Relaxed surfaces of TiSnPd2 (Fm-3m)

Miller indices refer to the conventional cell with roughly a = 6.3 Å. A slab's termination, or an adsorbate's site, needn't be the most stable one. Unless it was free, the lattice is the bulk crystal's, which may come from another functional.

A (110) slab (14 Pd, 7 Sn and 7 Ti atoms), relaxed in r2SCAN:
28
Lattice="4.5383 0 0 0 6.4182 0 0 0 28.315" pbc="T T F"
Sn 0 3.209 7.182
Ti 0 0 7.437
Pd 2.269 1.504 7.492
Pd 2.269 4.914 7.492
Pd 0 1.638 9.553
Ti 2.269 3.209 9.566
Pd 0 4.78 9.553
Sn 2.269 0 9.718
Ti 0 0 11.871
Pd 2.269 1.625 11.935
Sn 0 3.209 11.859
Pd 2.269 4.793 11.935
Sn 2.269 0 14.157
Pd 0 1.614 14.157
Ti 2.269 3.209 14.157
Pd 0 4.804 14.157
Ti 0 0 16.444
Pd 2.269 1.625 16.38
Pd 2.269 4.793 16.38
Sn 0 3.209 16.456
Sn 2.269 0 18.597
Ti 2.269 3.209 18.749
Pd 0 1.638 18.762
Pd 0 4.78 18.762
Pd 2.269 1.504 20.823
Pd 2.269 4.914 20.823
Ti 0 0 20.878
Sn 0 3.209 21.133

A (111) slab (16 Pd, 8 Sn and 8 Ti atoms), relaxed in r2SCAN:
32
Lattice="4.5383 0 0 0 7.8606 0 0 0 29.5221" pbc="T T F"
Sn 0 2.376 7.604
Pd 2.269 1.102 8.411
Pd 0 4.995 8.463
Ti 2.269 3.716 9.073
Ti 0 7.661 9.206
Pd 2.269 6.348 9.667
Pd 0 2.385 10.423
Sn 2.269 1.013 11.055
Sn 0 5.151 11.092
Pd 2.269 3.752 11.756
Pd 0 7.738 12.166
Ti 2.269 6.378 12.799
Ti 0 2.552 12.977
Pd 2.269 1.1 13.787
Pd 0 5.364 13.972
Sn 2.269 3.848 14.568
Sn 0 0.082 14.954
Pd 2.269 6.427 15.55
Pd 0 2.83 15.735
Ti 2.269 1.378 16.545
Ti 0 5.413 16.723
Pd 2.269 4.053 17.356
Pd 0 0.179 17.766
Sn 2.269 6.64 18.43
Sn 0 2.917 18.467
Pd 2.269 1.545 19.099
Pd 0 5.443 19.855
Ti 2.269 4.13 20.316
Ti 0 0.214 20.449
Pd 0 2.828 21.111
Pd 2.269 6.795 21.06
Sn 2.269 1.555 21.918

A (331) slab (28 Pd, 14 Sn and 14 Ti atoms), relaxed in r2SCAN with the first 22 atoms held:
56
Lattice="9.0766 0 0 2.2692 9.891 0 0 0 25.007" pbc="T T F"
Pd 2.269 8.85 10.663
Pd 6.807 8.85 10.663
Ti 4.538 7.288 11.031
Ti 9.077 7.288 11.031
Pd 2.269 5.726 11.399
Pd 6.807 5.726 11.399
Sn 4.538 4.165 11.767
Sn 9.077 4.165 11.767
Pd 2.269 2.603 12.135
Pd 6.807 2.603 12.135
Ti 4.538 1.041 12.503
Ti 9.077 1.041 12.503
Pd 4.538 9.37 12.872
Pd 9.077 9.37 12.872
Sn 2.269 7.809 13.24
Sn 6.807 7.809 13.24
Pd 4.538 6.247 13.608
Pd 9.077 6.247 13.608
Ti 2.269 4.685 13.976
Ti 6.807 4.685 13.976
Pd 4.538 3.123 14.344
Pd 9.077 3.123 14.344
Sn 4.543 2.983 7.549
Pd 2.291 1.43 7.945
Pd 6.793 1.422 7.949
Ti 0.006 0.023 8.243
Ti 4.536 0.026 8.21
Pd 4.528 8.417 8.599
Pd 9.095 8.386 8.589
Sn 2.269 6.766 8.717
Sn 6.814 6.804 8.719
Pd 4.554 5.274 9.204
Pd 9.068 5.246 9.304
Pd 9.081 2.347 9.501
Ti 2.309 3.688 9.452
Ti 6.776 3.689 9.457
Pd 4.543 1.953 10.158
Sn 6.891 0.55 10.378
Sn 2.187 0.557 10.38
Sn 2.352 1.525 14.627
Sn 6.724 1.533 14.629
Pd 9.072 0.13 14.849
Ti 9.108 8.284 15.55
Pd 6.803 9.626 15.506
Ti 4.499 8.285 15.555
Pd 6.816 6.728 15.703
Pd 2.253 6.7 15.803
Sn 4.539 5.207 16.29
Sn 9.07 5.169 16.288
Pd 2.28 3.557 16.408
Pd 6.789 3.587 16.417
Ti 4.533 2.059 16.764
Ti 9.079 2.056 16.797
Pd 2.248 0.653 17.062
Pd 6.822 0.661 17.057
Sn 2.264 8.99 17.458

A (211) slab (16 Pd, 8 Sn and 8 Ti atoms), relaxed in r2SCAN with the first 16 atoms held:
32
Lattice="4.5383 0 0 0 11.1166 0 0 0 23.8707" pbc="T T F"
Ti 0 0 9.97
Pd 0 2.779 9.97
Sn 0 5.558 9.97
Pd 0 8.337 9.97
Sn 2.269 1.853 11.28
Pd 2.269 4.632 11.28
Ti 2.269 7.411 11.28
Pd 2.269 10.19 11.28
Pd 0 0.926 12.59
Ti 0 3.706 12.59
Pd 0 6.485 12.59
Sn 0 9.264 12.59
Ti 2.269 0 13.901
Pd 2.269 2.779 13.901
Sn 2.269 5.558 13.901
Pd 2.269 8.337 13.901
Sn 0 1.927 7.344
Pd 0 4.651 7.525
Ti 0 7.369 7.605
Pd 0 10.322 7.635
Pd 2.269 6.279 8.309
Ti 2.269 3.639 8.546
Sn 2.269 9.131 8.459
Pd 2.269 0.904 8.711
Pd 0 10.213 15.16
Ti 0 7.478 15.324
Sn 0 1.985 15.412
Pd 0 4.838 15.561
Pd 2.269 0.794 16.235
Ti 2.269 3.748 16.265
Pd 2.269 6.466 16.345
Sn 2.269 9.19 16.527
